Relaxed structures from a DFT study of an adlayer of NH on Al-terminated γ-TiAl(110)

They can include metastable forms and reference structures, such as a clean host or a free molecule. Learned potentials proposed many of the starting structures, and made any amorphous part.

A slab (Al48H21N21Ti36), relaxed in rev-vdW-DF2 with the first 48 atoms held:
126
Lattice="12.1905 0 0 -4.0635 11.2331 0 0 0 25" pbc="T T F"
Al 0 1.404 6
Al 4.064 1.404 6
Al 8.127 1.404 6
Al 0 4.212 6
Al 4.064 4.212 6
Al 8.127 4.212 6
Al 0 7.021 6
Al 4.064 7.021 6
Al 8.127 7.021 6
Al 0 9.829 6
Al 4.064 9.829 6
Al 8.127 9.829 6
Ti 2.032 0 7.404
Ti 6.095 0 7.404
Ti 10.159 0 7.404
Ti 2.032 2.808 7.404
Ti 6.095 2.808 7.404
Ti 10.159 2.808 7.404
Ti -2.032 5.617 7.404
Ti 2.032 5.617 7.404
Ti 6.095 5.617 7.404
Ti -2.032 8.425 7.404
Ti 2.032 8.425 7.404
Ti 6.095 8.425 7.404
Al 0 1.404 8.808
Al 4.064 1.404 8.808
Al 8.127 1.404 8.808
Al 0 4.212 8.808
Al 4.064 4.212 8.808
Al 8.127 4.212 8.808
Al 0 7.021 8.808
Al 4.064 7.021 8.808
Al 8.127 7.021 8.808
Al 0 9.829 8.808
Al 4.064 9.829 8.808
Al 8.127 9.829 8.808
Ti 2.032 0 10.212
Ti 6.095 0 10.212
Ti 10.159 0 10.212
Ti 2.032 2.808 10.212
Ti 6.095 2.808 10.212
Ti 10.159 2.808 10.212
Ti -2.032 5.617 10.212
Ti 2.032 5.617 10.212
Ti 6.095 5.617 10.212
Ti -2.032 8.425 10.212
Ti 2.032 8.425 10.212
Ti 6.095 8.425 10.212
Al 4.077 1.431 11.595
Al 8.071 4.141 11.626
Al 0.005 4.215 11.621
Al 8.129 7.048 11.553
Al -0.04 7.098 11.622
Al 4.071 9.796 11.615
Al 8.15 9.856 11.601
Al 8.082 1.399 11.671
Al 0.034 1.483 11.659
Al 4.07 4.203 11.65
Al 4.072 6.989 11.659
Al 0.054 9.83 11.7
Ti 10.149 2.816 12.933
Ti 9.943 5.598 12.944
Ti 1.982 5.684 12.909
Ti 6.218 8.408 12.929
Ti 10.239 0.006 12.951
Ti 1.998 0.094 12.966
Ti 6.173 5.687 12.968
Ti 2.142 11.163 13.034
Ti 2.068 8.332 13.35
Ti 6.003 2.965 13.427
Ti -2.452 8.399 13.442
Ti 2.064 3.022 13.498
N 5.235 1.316 14.214
Al -0.118 4.43 14.298
Al -0.036 6.922 14.284
Al 4.174 9.709 14.312
N -1.534 9.919 14.307
Al 8.2 1.335 14.45
N 2.473 1.368 14.472
N 10.083 1.433 14.544
N 10.181 4.147 14.515
N -1.866 6.857 14.524
N 6.116 7.123 14.5
N 6.031 9.808 14.537
N 5.379 4.529 14.57
N 2.719 4.792 14.603
Al -0.162 1.542 14.71
Al 8.32 4.321 14.845
Al 4.23 6.412 14.753
Al 0.264 9.938 14.819
Al 7.889 10.114 14.807
H 5.959 1.115 14.93
N 3.453 8.114 14.852
Al 7.914 6.881 14.96
N 0.872 8.234 15.118
N 3.31 11.076 15.105
H 1.83 1.005 15.227
N 7.388 2.799 15.157
H -1.951 10.22 15.208
N 0.633 3.105 15.252
H 6.08 4.787 15.295
H 1.975 5.074 15.272
N 8.575 8.53 15.304
H 10.32 4.064 15.542
H -2.082 6.559 15.491
H 5.875 7.375 15.481
H 10.1 1.321 15.578
H 5.942 9.735 15.573
Al 3.962 1.342 15.652
H 3.08 8.217 15.803
N 0.184 0.229 15.923
H 2.662 10.98 15.901
H 6.863 2.757 16.038
Al 4.031 4.286 15.984
H 1.324 8.044 16.014
H 1.217 3.103 16.095
H -2.917 8.545 16.052
N 8.225 5.563 16.168
N 0.387 10.963 16.314
N 4.361 5.958 16.566
N 3.809 2.725 16.792
H 0.273 0.271 16.936
H 7.591 5.477 16.966
H 0.086 10.597 17.217
H 3.915 6.446 17.34
H 4.108 2.607 17.76

A slab (Al48H24N24Ti36), relaxed in rev-vdW-DF2 with the first 48 atoms held:
132
Lattice="12.1905 0 0 -4.0635 11.2331 0 0 0 25" pbc="T T F"
Al 0 1.404 6
Al 4.064 1.404 6
Al 8.127 1.404 6
Al 0 4.212 6
Al 4.064 4.212 6
Al 8.127 4.212 6
Al 0 7.021 6
Al 4.064 7.021 6
Al 8.127 7.021 6
Al 0 9.829 6
Al 4.064 9.829 6
Al 8.127 9.829 6
Ti 2.032 0 7.404
Ti 6.095 0 7.404
Ti 10.159 0 7.404
Ti 2.032 2.808 7.404
Ti 6.095 2.808 7.404
Ti 10.159 2.808 7.404
Ti -2.032 5.617 7.404
Ti 2.032 5.617 7.404
Ti 6.095 5.617 7.404
Ti -2.032 8.425 7.404
Ti 2.032 8.425 7.404
Ti 6.095 8.425 7.404
Al 0 1.404 8.808
Al 4.064 1.404 8.808
Al 8.127 1.404 8.808
Al 0 4.212 8.808
Al 4.064 4.212 8.808
Al 8.127 4.212 8.808
Al 0 7.021 8.808
Al 4.064 7.021 8.808
Al 8.127 7.021 8.808
Al 0 9.829 8.808
Al 4.064 9.829 8.808
Al 8.127 9.829 8.808
Ti 2.032 0 10.212
Ti 6.095 0 10.212
Ti 10.159 0 10.212
Ti 2.032 2.808 10.212
Ti 6.095 2.808 10.212
Ti 10.159 2.808 10.212
Ti -2.032 5.617 10.212
Ti 2.032 5.617 10.212
Ti 6.095 5.617 10.212
Ti -2.032 8.425 10.212
Ti 2.032 8.425 10.212
Ti 6.095 8.425 10.212
Al 4.028 6.998 11.517
Al 4.068 1.409 11.596
Al -0.018 1.481 11.624
Al -0.019 4.215 11.637
Al 4.059 4.242 11.6
Al 8.179 4.226 11.613
Al 8.158 7.001 11.614
Al 0.004 9.764 11.594
Al 8.133 9.817 11.556
Al 0.078 7.045 11.661
Al 8.044 1.455 11.768
Al 4.046 9.777 11.779
Ti 1.939 11.143 12.811
Ti 2.03 2.794 12.872
Ti 6.088 5.785 12.871
Ti -2.074 8.395 12.919
Ti -2.147 11.153 12.95
Ti 10.322 0.085 12.989
Ti -1.938 5.788 13.039
Ti 2.051 5.404 13.065
Ti 5.884 3.001 13.18
Ti 2.253 7.998 13.412
Ti 10.429 3.106 13.602
Ti 6.864 8.427 13.616
N 7.074 1.473 13.708
N 3.312 9.665 13.726
N 6.719 4.475 14.237
H 6.311 1.092 14.35
Al 4.01 1.345 14.33
Al 0.153 9.713 14.26
N 9.76 1.404 14.447
N 5.836 6.994 14.446
H 2.813 10.281 14.422
N 2.128 1.333 14.523
N 6.057 9.992 14.487
Al 0.165 1.328 14.695
N 2.096 3.972 14.712
N 9.553 4.669 14.711
N 3.018 6.465 14.682
N -1.702 7.194 14.677
N -1.686 9.867 14.668
H 2.105 2.944 14.909
N 0.951 11.2 14.93
N 4.761 2.849 14.998
H 6.01 4.744 14.964
H -1.677 8.213 14.952
H 6.567 6.632 15.102
Al 0.054 6.826 15.087
N 1.035 8.358 15.116
Al -3.527 9.988 15.059
Al 3.793 4.416 15.216
H 10.25 1.102 15.316
Al 8.084 1.407 15.33
H 6.546 10.434 15.305
N -0.53 2.914 15.355
N 8.01 8.332 15.39
Al 4.466 9.665 15.409
H 2.126 1.125 15.544
Al 0.493 4.375 15.45
H 10.222 4.742 15.504
H 2.349 6.392 15.48
Al 8.93 6.73 15.509
H -1.453 10.239 15.611
H 5.484 2.748 15.737
Al 7.944 4.293 15.685
H 1.616 11.165 15.724
Al 4.528 6.862 15.822
H 1.583 8.568 15.958
N 0.034 0.129 16.085
H 7.258 8.378 16.1
N 3.639 11.079 16.141
H 11.038 2.772 16.159
N 7.636 2.727 16.454
N 0.182 5.74 16.526
N 4.51 5.251 16.618
N 8.071 5.77 16.721
N 4.68 8.405 16.674
H 12.053 0.245 17.081
H 3.573 11.114 17.158
H 5.134 4.834 17.304
H 7.781 2.602 17.454
H 0.502 5.936 17.471
H 7.464 6.128 17.453
H 4.211 8.579 17.562

A slab (Al48H24N24Ti36), relaxed in rev-vdW-DF2 with the first 48 atoms held:
132
Lattice="12.1905 0 0 -4.0635 11.2331 0 0 0 25" pbc="T T F"
Al 0 1.404 6
Al 4.064 1.404 6
Al 8.127 1.404 6
Al 0 4.212 6
Al 4.064 4.212 6
Al 8.127 4.212 6
Al 0 7.021 6
Al 4.064 7.021 6
Al 8.127 7.021 6
Al 0 9.829 6
Al 4.064 9.829 6
Al 8.127 9.829 6
Ti 2.032 0 7.404
Ti 6.095 0 7.404
Ti 10.159 0 7.404
Ti 2.032 2.808 7.404
Ti 6.095 2.808 7.404
Ti 10.159 2.808 7.404
Ti -2.032 5.617 7.404
Ti 2.032 5.617 7.404
Ti 6.095 5.617 7.404
Ti -2.032 8.425 7.404
Ti 2.032 8.425 7.404
Ti 6.095 8.425 7.404
Al 0 1.404 8.808
Al 4.064 1.404 8.808
Al 8.127 1.404 8.808
Al 0 4.212 8.808
Al 4.064 4.212 8.808
Al 8.127 4.212 8.808
Al 0 7.021 8.808
Al 4.064 7.021 8.808
Al 8.127 7.021 8.808
Al 0 9.829 8.808
Al 4.064 9.829 8.808
Al 8.127 9.829 8.808
Ti 2.032 0 10.212
Ti 6.095 0 10.212
Ti 10.159 0 10.212
Ti 2.032 2.808 10.212
Ti 6.095 2.808 10.212
Ti 10.159 2.808 10.212
Ti -2.032 5.617 10.212
Ti 2.032 5.617 10.212
Ti 6.095 5.617 10.212
Ti -2.032 8.425 10.212
Ti 2.032 8.425 10.212
Ti 6.095 8.425 10.212
Al 8.097 1.482 11.523
Al 4.093 9.749 11.516
Al 4.064 4.225 11.631
Al 8.167 4.208 11.6
Al 4.034 7.007 11.605
Al 8.123 7.016 11.605
Al -0.091 1.445 11.708
Al 4.093 1.371 11.651
Al -0.064 4.19 11.68
Al 0.064 7.041 11.677
Al 0.086 9.792 11.694
Al 8.096 9.882 11.651
Ti 2.042 0.005 12.945
Ti 9.937 0.132 12.939
Ti 2.06 2.796 12.881
Ti 6.122 5.609 12.869
Ti -2.081 8.451 12.864
Ti 2.244 11.106 12.92
Ti -2.048 5.774 12.994
Ti 2.001 5.446 13.062
Ti 5.734 2.867 13.454
Ti 6.481 8.384 13.451
Ti 10.083 3.1 13.569
Ti 2.159 8.1 13.557
N 6.468 1.273 14.32
N 2.875 9.758 14.33
N 5.727 9.957 14.321
N 9.34 1.456 14.395
N 6.58 4.365 14.385
N 5.66 6.856 14.357
Al -0.032 1.379 14.521
Al 0.041 9.864 14.514
N 1.899 1.361 14.589
N -1.874 7.208 14.606
N -1.89 9.864 14.576
Al 3.786 1.295 14.737
N 1.914 4.004 14.676
N 9.379 4.719 14.697
Al 8.427 9.931 14.731
N 2.87 6.502 14.752
H 1.921 2.971 14.898
H -1.836 8.222 14.889
H 5.855 0.795 15.032
H 6.404 6.553 15.029
Al -0.131 6.805 15.016
H 6.359 10.439 15.049
H 5.85 4.662 15.077
H 2.3 10.101 15.13
H 9.955 1.1 15.16
N 4.492 2.906 15.161
N 0.804 8.337 15.166
N 7.727 8.32 15.157
N -0.782 2.889 15.27
Al 0.253 4.343 15.327
Al 3.546 4.491 15.348
Al 8.701 6.758 15.33
H 10.085 4.818 15.455
H 2.191 6.438 15.541
H 1.805 1.064 15.583
Al 7.839 1.432 15.616
Al 4.346 9.757 15.601
H -1.733 10.157 15.567
N 11.818 0.039 15.729
Al 7.845 4.337 15.817
Al 4.446 6.892 15.825
N 0.206 11.158 15.802
H 5.187 2.827 15.926
H 7.023 8.397 15.919
H 10.827 2.715 16.097
H 1.284 8.448 16.066
N 0.119 5.704 16.443
H 0.85 11.177 16.594
N 3.821 11.158 16.574
H 11.757 0.117 16.745
N 7.572 2.834 16.699
N 4.35 5.32 16.695
N 7.99 5.899 16.709
N 4.812 8.396 16.686
H -0.419 5.79 17.304
H 4.943 4.909 17.411
H 7.378 6.309 17.411
H 4.489 8.491 17.65
H 4.018 11.202 17.572
H 7.802 2.74 17.686

A slab (Al48H24N24Ti36), relaxed in rev-vdW-DF2 with the first 48 atoms held:
132
Lattice="12.1905 0 0 -4.0635 11.2331 0 0 0 25" pbc="T T F"
Al 0 1.404 6
Al 4.064 1.404 6
Al 8.127 1.404 6
Al 0 4.212 6
Al 4.064 4.212 6
Al 8.127 4.212 6
Al 0 7.021 6
Al 4.064 7.021 6
Al 8.127 7.021 6
Al 0 9.829 6
Al 4.064 9.829 6
Al 8.127 9.829 6
Ti 2.032 0 7.404
Ti 6.095 0 7.404
Ti 10.159 0 7.404
Ti 2.032 2.808 7.404
Ti 6.095 2.808 7.404
Ti 10.159 2.808 7.404
Ti -2.032 5.617 7.404
Ti 2.032 5.617 7.404
Ti 6.095 5.617 7.404
Ti -2.032 8.425 7.404
Ti 2.032 8.425 7.404
Ti 6.095 8.425 7.404
Al 0 1.404 8.808
Al 4.064 1.404 8.808
Al 8.127 1.404 8.808
Al 0 4.212 8.808
Al 4.064 4.212 8.808
Al 8.127 4.212 8.808
Al 0 7.021 8.808
Al 4.064 7.021 8.808
Al 8.127 7.021 8.808
Al 0 9.829 8.808
Al 4.064 9.829 8.808
Al 8.127 9.829 8.808
Ti 2.032 0 10.212
Ti 6.095 0 10.212
Ti 10.159 0 10.212
Ti 2.032 2.808 10.212
Ti 6.095 2.808 10.212
Ti 10.159 2.808 10.212
Ti -2.032 5.617 10.212
Ti 2.032 5.617 10.212
Ti 6.095 5.617 10.212
Ti -2.032 8.425 10.212
Ti 2.032 8.425 10.212
Ti 6.095 8.425 10.212
Al 8.097 1.48 11.523
Al 4.093 9.75 11.517
Al 4.064 4.225 11.631
Al 8.165 4.207 11.599
Al 4.033 7.007 11.605
Al 8.122 7.016 11.604
Al -0.091 1.445 11.708
Al 4.093 1.371 11.652
Al -0.064 4.19 11.68
Al 0.065 7.041 11.677
Al 0.085 9.791 11.692
Al 8.096 9.882 11.651
Ti 2.041 0.006 12.945
Ti 9.938 0.132 12.939
Ti 2.059 2.795 12.882
Ti 6.122 5.61 12.869
Ti -2.082 8.45 12.864
Ti 2.241 11.105 12.921
Ti -2.05 5.773 12.993
Ti 2 5.444 13.062
Ti 5.736 2.867 13.453
Ti 6.482 8.384 13.451
Ti 10.082 3.101 13.572
Ti 2.16 8.099 13.556
N 6.472 1.274 14.319
N 2.872 9.758 14.33
N 5.724 9.957 14.321
N 9.34 1.456 14.395
N 6.579 4.366 14.385
N 5.66 6.858 14.357
Al -0.031 1.378 14.523
Al 0.043 9.863 14.512
N 1.901 1.359 14.591
N -1.875 7.206 14.605
N -1.888 9.862 14.575
Al 3.787 1.295 14.738
N 1.913 4.003 14.679
N 9.379 4.718 14.699
Al 8.429 9.931 14.733
N 2.871 6.501 14.752
H 1.924 2.968 14.898
H -1.833 8.219 14.887
H 5.858 0.796 15.03
H 6.405 6.554 15.027
Al -0.13 6.8 15.01
H 6.357 10.436 15.048
H 5.85 4.663 15.079
H 2.299 10.102 15.131
H 9.956 1.099 15.159
N 4.493 2.905 15.159
N 0.802 8.334 15.163
N 7.726 8.321 15.157
N -0.783 2.888 15.272
Al 0.256 4.339 15.337
Al 3.546 4.491 15.347
Al 8.7 6.759 15.331
H 10.085 4.819 15.456
H 2.19 6.438 15.541
H 1.804 1.06 15.583
Al 7.841 1.432 15.617
Al 4.345 9.756 15.601
H -1.731 10.15 15.567
N 11.819 0.039 15.731
Al 7.844 4.337 15.818
Al 4.447 6.891 15.826
N 0.209 11.156 15.799
H 5.19 2.828 15.924
H 7.023 8.398 15.919
H 10.825 2.713 16.099
H 1.283 8.444 16.064
N 0.118 5.706 16.443
H 0.853 11.176 16.592
N 3.82 11.158 16.574
H 11.748 0.115 16.745
N 7.57 2.834 16.699
N 4.353 5.319 16.695
N 7.986 5.9 16.708
N 4.811 8.396 16.686
H -0.412 5.802 17.308
H 4.946 4.908 17.41
H 7.374 6.311 17.408
H 4.015 11.2 17.572
H 7.802 2.74 17.686
H 4.49 8.49 17.651
